Relaxed crystal structures

Al35WN36 (Cm), relaxed in r2SCAN:
{"group": "Cm", "cell": {"a": 16.197, "b": 9.351, "c": 9.992, "beta": 90.01}, "sites": [["Al", "2a", 0, 0, 0], ["Al", "2a", 0.0003, 0, 0.4998], ["Al", "2a", 0.1109, 0, 0.2493], ["Al", "2a", 0.111, 0, 0.751], ["Al", "2a", 0.3338, 0, 0.001], ["Al", "2a", 0.4459, 0, 0.2512], ["Al", "2a", 0.4471, 0, 0.7536], ["Al", "2a", 0.6667, 0, 0.0012], ["Al", "2a", 0.6665, 0, 0.4999], ["Al", "2a", 0.7775, 0, 0.7498], ["Al", "2a", 0.7781, 0, 0.2498], ["Al", "4b", 0.0004, 0.3328, 0.0014], ["Al", "4b", 0.0016, 0.333, 0.5006], ["Al", "4b", 0.1113, 0.3328, 0.2522], ["Al", "4b", 0.1111, 0.334, 0.7508], ["Al", "4b", 0.166, 0.167, 0.9999], ["Al", "4b", 0.1676, 0.1625, 0.5025], ["Al", "4b", 0.2766, 0.168, 0.7539], ["Al", "4b", 0.2774, 0.1708, 0.2433], ["Al", "4b", 0.334, 0.3347, 0.9992], ["Al", "4b", 0.3347, 0.3385, 0.5001], ["Al", "4b", 0.4448, 0.333, 0.7501], ["Al", "4b", 0.4449, 0.3337, 0.2502], ["W", "2a", 0.3211, 0, 0.5029], ["N", "2a", 0, 0, 0.1901], ["N", "2a", 0, 0, 0.6907], ["N", "2a", 0.1095, 0, 0.4387], ["N", "2a", 0.111, 0, 0.9411], ["N", "2a", 0.3333, 0, 0.1943], ["N", "2a", 0.335, 0, 0.7047], ["N", "2a", 0.4451, 0, 0.9438], ["N", "2a", 0.4504, 0, 0.4396], ["N", "2a", 0.6668, 0, 0.192], ["N", "2a", 0.6668, 0, 0.6909], ["N", "2a", 0.7779, 0, 0.4404], ["N", "2a", 0.7776, 0, 0.9399], ["N", "4b", 0.0003, 0.3326, 0.1913], ["N", "4b", 0.0003, 0.3334, 0.6917], ["N", "4b", 0.1111, 0.334, 0.9413], ["N", "4b", 0.1121, 0.3314, 0.4424], ["N", "4b", 0.1661, 0.1668, 0.1895], ["N", "4b", 0.1662, 0.1675, 0.6939], ["N", "4b", 0.2756, 0.1836, 0.4319], ["N", "4b", 0.2778, 0.1674, 0.9439], ["N", "4b", 0.3333, 0.3327, 0.6909], ["N", "4b", 0.3343, 0.3355, 0.1884], ["N", "4b", 0.4448, 0.3333, 0.9403], ["N", "4b", 0.4449, 0.3335, 0.4412]]}

AuAl35N36 (P3m1), relaxed in r2SCAN:
{"group": "P3m1", "cell": {"a": 9.358, "c": 10.003}, "sites": [["Au", "1a", 0, 0, 0], ["Al", "1a", 0, 0, 0.5003], ["Al", "1b", "1/3", "2/3", 0.0002], ["Al", "1b", "1/3", "2/3", 0.4996], ["Al", "1c", "2/3", "1/3", 0.0007], ["Al", "1c", "2/3", "1/3", 0.4993], ["Al", "3d", 0.2223, 0.7777, 0.2501], ["Al", "3d", 0.2223, 0.7777, 0.7496], ["Al", "3d", 0.5553, 0.4447, 0.2492], ["Al", "3d", 0.5558, 0.4442, 0.7498], ["Al", "3d", 0.8871, 0.1129, 0.2539], ["Al", "3d", 0.8866, 0.1134, 0.746], ["Al", "6e", 0.0007, 0.335, 0.4998], ["Al", "6e", 0.001, 0.3367, 0.9987], ["N", "1a", 0, 0, 0.3077], ["N", "1a", 0, 0, 0.7842], ["N", "1b", "1/3", "2/3", 0.3091], ["N", "1b", "1/3", "2/3", 0.8096], ["N", "1c", "2/3", "1/3", 0.3085], ["N", "1c", "2/3", "1/3", 0.8096], ["N", "3d", 0.2224, 0.7776, 0.059], ["N", "3d", 0.2225, 0.7775, 0.5597], ["N", "3d", 0.5553, 0.4447, 0.059], ["N", "3d", 0.5558, 0.4442, 0.5597], ["N", "3d", 0.8735, 0.1265, 0.0674], ["N", "3d", 0.888, 0.112, 0.556], ["N", "6e", 0, 0.3335, 0.8083], ["N", "6e", 0.0012, 0.3354, 0.3108]]}

Al35ZrN36 (P3m1), relaxed in r2SCAN:
{"group": "P3m1", "cell": {"a": 9.376, "c": 9.972}, "sites": [["Al", "1a", 0, 0, 0], ["Al", "1a", 0, 0, 0.4985], ["Al", "1b", "1/3", "2/3", 0.4988], ["Al", "1b", "1/3", "2/3", 0.9994], ["Al", "1c", "2/3", "1/3", 0.4968], ["Al", "3d", 0.1114, 0.8886, 0.2487], ["Al", "3d", 0.1107, 0.8893, 0.7486], ["Al", "3d", 0.4445, 0.5555, 0.2493], ["Al", "3d", 0.4444, 0.5556, 0.7492], ["Al", "3d", 0.7776, 0.2224, 0.746], ["Al", "3d", 0.782, 0.218, 0.2541], ["Al", "6e", 0.0016, 0.334, 0.4999], ["Al", "6e", 0.0039, 0.3324, 0.9975], ["Zr", "1c", "2/3", "1/3", 0.02], ["N", "1a", 0, 0, 0.3072], ["N", "1a", 0, 0, 0.8086], ["N", "1b", "1/3", "2/3", 0.3075], ["N", "1b", "1/3", "2/3", 0.8087], ["N", "1c", "2/3", "1/3", 0.2986], ["N", "1c", "2/3", "1/3", 0.7963], ["N", "3d", 0.1112, 0.8888, 0.0581], ["N", "3d", 0.1107, 0.8893, 0.5584], ["N", "3d", 0.4441, 0.5559, 0.5586], ["N", "3d", 0.4449, 0.5551, 0.0575], ["N", "3d", 0.7781, 0.2219, 0.554], ["N", "3d", 0.7916, 0.2084, 0.0656], ["N", "6e", 0.0028, 0.3348, 0.3102], ["N", "6e", 0.333, 0, 0.8066]]}

Al35RuN36 (P3m1), relaxed in r2SCAN:
{"group": "P3m1", "cell": {"a": 9.356, "c": 9.944}, "sites": [["Al", "1a", 0, 0, 0.0002], ["Al", "1a", 0, 0, 0.4988], ["Al", "1b", "1/3", "2/3", 0], ["Al", "1b", "1/3", "2/3", 0.4992], ["Al", "1c", "2/3", "1/3", 0.0019], ["Al", "3d", 0.1114, 0.8886, 0.2498], ["Al", "3d", 0.1108, 0.8892, 0.7501], ["Al", "3d", 0.4445, 0.5555, 0.2492], ["Al", "3d", 0.4443, 0.5557, 0.75], ["Al", "3d", 0.7774, 0.2226, 0.7483], ["Al", "3d", 0.7807, 0.2193, 0.2479], ["Al", "6e", 0.0006, 0.3337, 0.9985], ["Al", "6e", 0.0034, 0.3342, 0.5017], ["Ru", "1c", "2/3", "1/3", 0.4781], ["N", "1a", 0, 0, 0.1915], ["N", "1a", 0, 0, 0.6903], ["N", "1b", "1/3", "2/3", 0.1911], ["N", "1b", "1/3", "2/3", 0.6903], ["N", "1c", "2/3", "1/3", 0.1997], ["N", "1c", "2/3", "1/3", 0.6905], ["N", "3d", 0.1113, 0.8887, 0.4407], ["N", "3d", 0.1108, 0.8892, 0.9407], ["N", "3d", 0.4445, 0.5555, 0.4408], ["N", "3d", 0.4442, 0.5558, 0.9405], ["N", "3d", 0.7772, 0.2228, 0.9415], ["N", "3d", 0.7886, 0.2114, 0.437], ["N", "6e", 0.0013, 0.3341, 0.189], ["N", "6e", 0.0006, 0.3336, 0.692]]}

PtAl35N36 (P3m1), relaxed in r2SCAN:
{"group": "P3m1", "cell": {"a": 9.345, "c": 10.009}, "sites": [["Pt", "1a", 0, 0, 0], ["Al", "1a", 0, 0, 0.4933], ["Al", "1b", "1/3", "2/3", 0.4954], ["Al", "1b", "1/3", "2/3", 0.9946], ["Al", "1c", "2/3", "1/3", 0.4952], ["Al", "1c", "2/3", "1/3", 0.9949], ["Al", "3d", 0.1121, 0.8879, 0.7404], ["Al", "3d", 0.113, 0.887, 0.2494], ["Al", "3d", 0.4442, 0.5558, 0.2451], ["Al", "3d", 0.4446, 0.5554, 0.7456], ["Al", "3d", 0.7778, 0.2222, 0.2453], ["Al", "3d", 0.7777, 0.2223, 0.7449], ["Al", "6e", 0.3348, 0.0005, 0.4953], ["Al", "6e", 0.336, 0.0008, 0.9959], ["N", "1a", 0, 0, 0.2103], ["N", "1a", 0, 0, 0.685], ["N", "1b", "1/3", "2/3", 0.1853], ["N", "1b", "1/3", "2/3", 0.6861], ["N", "1c", "2/3", "1/3", 0.1854], ["N", "1c", "2/3", "1/3", 0.6857], ["N", "3d", 0.1123, 0.8877, 0.4389], ["N", "3d", 0.122, 0.878, 0.928], ["N", "3d", 0.4443, 0.5557, 0.4351], ["N", "3d", 0.4446, 0.5554, 0.9359], ["N", "3d", 0.7776, 0.2224, 0.4352], ["N", "3d", 0.7776, 0.2224, 0.9358], ["N", "6e", 0.0002, 0.3334, 0.1862], ["N", "6e", 0.3351, 0.0011, 0.6845]]}

Al35IrN36 (P3m1), relaxed in r2SCAN:
{"group": "P3m1", "cell": {"a": 9.365, "c": 9.942}, "sites": [["Al", "1a", 0, 0, 0], ["Al", "1a", 0, 0, 0.4982], ["Al", "1b", "1/3", "2/3", 0.4986], ["Al", "1b", "1/3", "2/3", 0.9996], ["Al", "1c", "2/3", "1/3", 0.0024], ["Al", "3d", 0.1114, 0.8886, 0.2499], ["Al", "3d", 0.1108, 0.8892, 0.7494], ["Al", "3d", 0.4444, 0.5556, 0.2489], ["Al", "3d", 0.4442, 0.5558, 0.7496], ["Al", "3d", 0.7785, 0.2215, 0.7489], ["Al", "3d", 0.781, 0.219, 0.2481], ["Al", "6e", 0.0008, 0.3338, 0.9984], ["Al", "6e", 0.0036, 0.3343, 0.5008], ["Ir", "1c", "2/3", "1/3", 0.4851], ["N", "1a", 0, 0, 0.1913], ["N", "1a", 0, 0, 0.69], ["N", "1b", "1/3", "2/3", 0.1906], ["N", "1b", "1/3", "2/3", 0.69], ["N", "1c", "2/3", "1/3", 0.2004], ["N", "1c", "2/3", "1/3", 0.6928], ["N", "3d", 0.1115, 0.8885, 0.4407], ["N", "3d", 0.1108, 0.8892, 0.9402], ["N", "3d", 0.4443, 0.5557, 0.4404], ["N", "3d", 0.4442, 0.5558, 0.9402], ["N", "3d", 0.7771, 0.2229, 0.9415], ["N", "3d", 0.791, 0.209, 0.4363], ["N", "6e", 0.0014, 0.3342, 0.1887], ["N", "6e", 0.0006, 0.3336, 0.6918]]}

PdAl35N36 (P3m1), relaxed in r2SCAN:
{"group": "P3m1", "cell": {"a": 9.346, "c": 9.999}, "sites": [["Pd", "1a", 0, 0, 0], ["Al", "1a", 0, 0, 0.4976], ["Al", "1b", "1/3", "2/3", 0.4993], ["Al", "1b", "1/3", "2/3", 0.9985], ["Al", "1c", "2/3", "1/3", 0.4992], ["Al", "1c", "2/3", "1/3", 0.9989], ["Al", "3d", 0.1121, 0.8879, 0.745], ["Al", "3d", 0.1126, 0.8874, 0.2524], ["Al", "3d", 0.4442, 0.5558, 0.2491], ["Al", "3d", 0.4446, 0.5554, 0.7494], ["Al", "3d", 0.7778, 0.2222, 0.2493], ["Al", "3d", 0.7777, 0.2223, 0.7489], ["Al", "6e", 0.3346, 0.0005, 0.4991], ["Al", "6e", 0.3361, 0.0008, 0.9999], ["N", "1a", 0, 0, 0.211], ["N", "1a", 0, 0, 0.6898], ["N", "1b", "1/3", "2/3", 0.1893], ["N", "1b", "1/3", "2/3", 0.6901], ["N", "1c", "2/3", "1/3", 0.1894], ["N", "1c", "2/3", "1/3", 0.6898], ["N", "3d", 0.1121, 0.8879, 0.4425], ["N", "3d", 0.122, 0.878, 0.9326], ["N", "3d", 0.4443, 0.5557, 0.4392], ["N", "3d", 0.4446, 0.5554, 0.9398], ["N", "3d", 0.7776, 0.2224, 0.4393], ["N", "3d", 0.7777, 0.2223, 0.9399], ["N", "6e", 0.0001, 0.3334, 0.1902], ["N", "6e", 0.335, 0.001, 0.6885]]}

Al35MoN36 (P3m1), relaxed in r2SCAN:
{"group": "P3m1", "cell": {"a": 9.361, "c": 9.949}, "sites": [["Al", "1a", 0, 0, 0.0001], ["Al", "1a", 0, 0, 0.4987], ["Al", "1b", "1/3", "2/3", 0], ["Al", "1b", "1/3", "2/3", 0.4991], ["Al", "1c", "2/3", "1/3", 0.0015], ["Al", "3d", 0.1114, 0.8886, 0.2493], ["Al", "3d", 0.1107, 0.8893, 0.7502], ["Al", "3d", 0.4443, 0.5557, 0.7498], ["Al", "3d", 0.4446, 0.5554, 0.2491], ["Al", "3d", 0.7766, 0.2234, 0.7483], ["Al", "3d", 0.7812, 0.2188, 0.2464], ["Al", "6e", 0.0007, 0.3337, 0.9981], ["Al", "6e", 0.004, 0.3334, 0.502], ["Mo", "1c", "2/3", "1/3", 0.466], ["N", "1a", 0, 0, 0.1913], ["N", "1a", 0, 0, 0.6901], ["N", "1b", "1/3", "2/3", 0.1914], ["N", "1b", "1/3", "2/3", 0.69], ["N", "1c", "2/3", "1/3", 0.1996], ["N", "1c", "2/3", "1/3", 0.6903], ["N", "3d", 0.1112, 0.8888, 0.4403], ["N", "3d", 0.1108, 0.8892, 0.9405], ["N", "3d", 0.4441, 0.5559, 0.9403], ["N", "3d", 0.4448, 0.5552, 0.441], ["N", "3d", 0.7774, 0.2226, 0.9418], ["N", "3d", 0.7893, 0.2107, 0.4359], ["N", "6e", 0.0005, 0.3334, 0.692], ["N", "6e", 0.0018, 0.3343, 0.1885]]}

Al35MoN36 (P3m1), relaxed in HSEsol:
{"group": "P3m1", "cell": {"a": 9.321, "c": 9.876}, "sites": [["Al", "1a", 0, 0, 0], ["Al", "1a", 0, 0, 0.4985], ["Al", "1b", "1/3", "2/3", 0], ["Al", "1b", "1/3", "2/3", 0.4988], ["Al", "1c", "2/3", "1/3", 0.0021], ["Al", "3d", 0.1114, 0.8886, 0.2492], ["Al", "3d", 0.1107, 0.8893, 0.75], ["Al", "3d", 0.4442, 0.5558, 0.7496], ["Al", "3d", 0.4447, 0.5553, 0.2489], ["Al", "3d", 0.7763, 0.2237, 0.7477], ["Al", "3d", 0.7814, 0.2186, 0.2464], ["Al", "6e", 0.0006, 0.3337, 0.9977], ["Al", "6e", 0.0039, 0.3334, 0.502], ["Mo", "1c", "2/3", "1/3", 0.4637], ["N", "1a", 0, 0, 0.1917], ["N", "1a", 0, 0, 0.6902], ["N", "1b", "1/3", "2/3", 0.1918], ["N", "1b", "1/3", "2/3", 0.6901], ["N", "1c", "2/3", "1/3", 0.2009], ["N", "1c", "2/3", "1/3", 0.6879], ["N", "3d", 0.1113, 0.8887, 0.4406], ["N", "3d", 0.1107, 0.8893, 0.9408], ["N", "3d", 0.4441, 0.5559, 0.9405], ["N", "3d", 0.4449, 0.5551, 0.4412], ["N", "3d", 0.7772, 0.2228, 0.9419], ["N", "3d", 0.7888, 0.2112, 0.4365], ["N", "6e", 0.0005, 0.3334, 0.6924], ["N", "6e", 0.0018, 0.3343, 0.1886]]}

Al35MoN36 (Cm), relaxed in HSEsol:
{"group": "Cm", "cell": {"a": 16.182, "b": 9.307, "c": 9.888, "beta": 89.93}, "sites": [["Al", "2a", 0, 0, 0], ["Al", "2a", -0.0007, 0, 0.4993], ["Al", "2a", 0.1107, 0, 0.2493], ["Al", "2a", 0.1109, 0, 0.75], ["Al", "2a", 0.3341, 0, 0.003], ["Al", "2a", 0.4488, 0, 0.2471], ["Al", "2a", 0.4458, 0, 0.752], ["Al", "2a", 0.667, 0, 0.0005], ["Al", "2a", 0.6666, 0, 0.4989], ["Al", "2a", 0.7777, 0, 0.7497], ["Al", "2a", 0.778, 0, 0.25], ["Al", "4b", 0.0008, 0.3322, -0.0007], ["Al", "4b", 0.0028, 0.3307, 0.5019], ["Al", "4b", 0.1114, 0.3325, 0.2507], ["Al", "4b", 0.1119, 0.3336, 0.7502], ["Al", "4b", 0.1664, 0.1664, 0.9986], ["Al", "4b", 0.1654, 0.1659, 0.5013], ["Al", "4b", 0.2781, 0.166, 0.7507], ["Al", "4b", 0.2759, 0.1709, 0.2468], ["Al", "4b", 0.3338, 0.3339, 0.999], ["Al", "4b", 0.3328, 0.3353, 0.5005], ["Al", "4b", 0.4445, 0.3334, 0.7498], ["Al", "4b", 0.4443, 0.3332, 0.2497], ["Mo", "2a", 0.3366, 0, 0.485], ["N", "2a", -0.0002, 0, 0.1914], ["N", "2a", 0, 0, 0.6907], ["N", "2a", 0.1098, 0, 0.4409], ["N", "2a", 0.1107, 0, 0.9408], ["N", "2a", 0.3344, 0, 0.201], ["N", "2a", 0.3353, 0, 0.6965], ["N", "2a", 0.4449, 0, 0.9444], ["N", "2a", 0.4579, 0, 0.4373], ["N", "2a", 0.6669, 0, 0.1921], ["N", "2a", 0.6671, 0, 0.6908], ["N", "2a", 0.7778, 0, 0.4411], ["N", "2a", 0.7777, 0, 0.9408], ["N", "4b", 0.001, 0.3316, 0.1899], ["N", "4b", 0.0009, 0.3329, 0.693], ["N", "4b", 0.1116, 0.3337, 0.9411], ["N", "4b", 0.1116, 0.3321, 0.4417], ["N", "4b", 0.1659, 0.1661, 0.1889], ["N", "4b", 0.1671, 0.1663, 0.6928], ["N", "4b", 0.2712, 0.1805, 0.4356], ["N", "4b", 0.2782, 0.1659, 0.9435], ["N", "4b", 0.3335, 0.3331, 0.6919], ["N", "4b", 0.3338, 0.3344, 0.1897], ["N", "4b", 0.4446, 0.3336, 0.9409], ["N", "4b", 0.444, 0.3326, 0.4416]]}
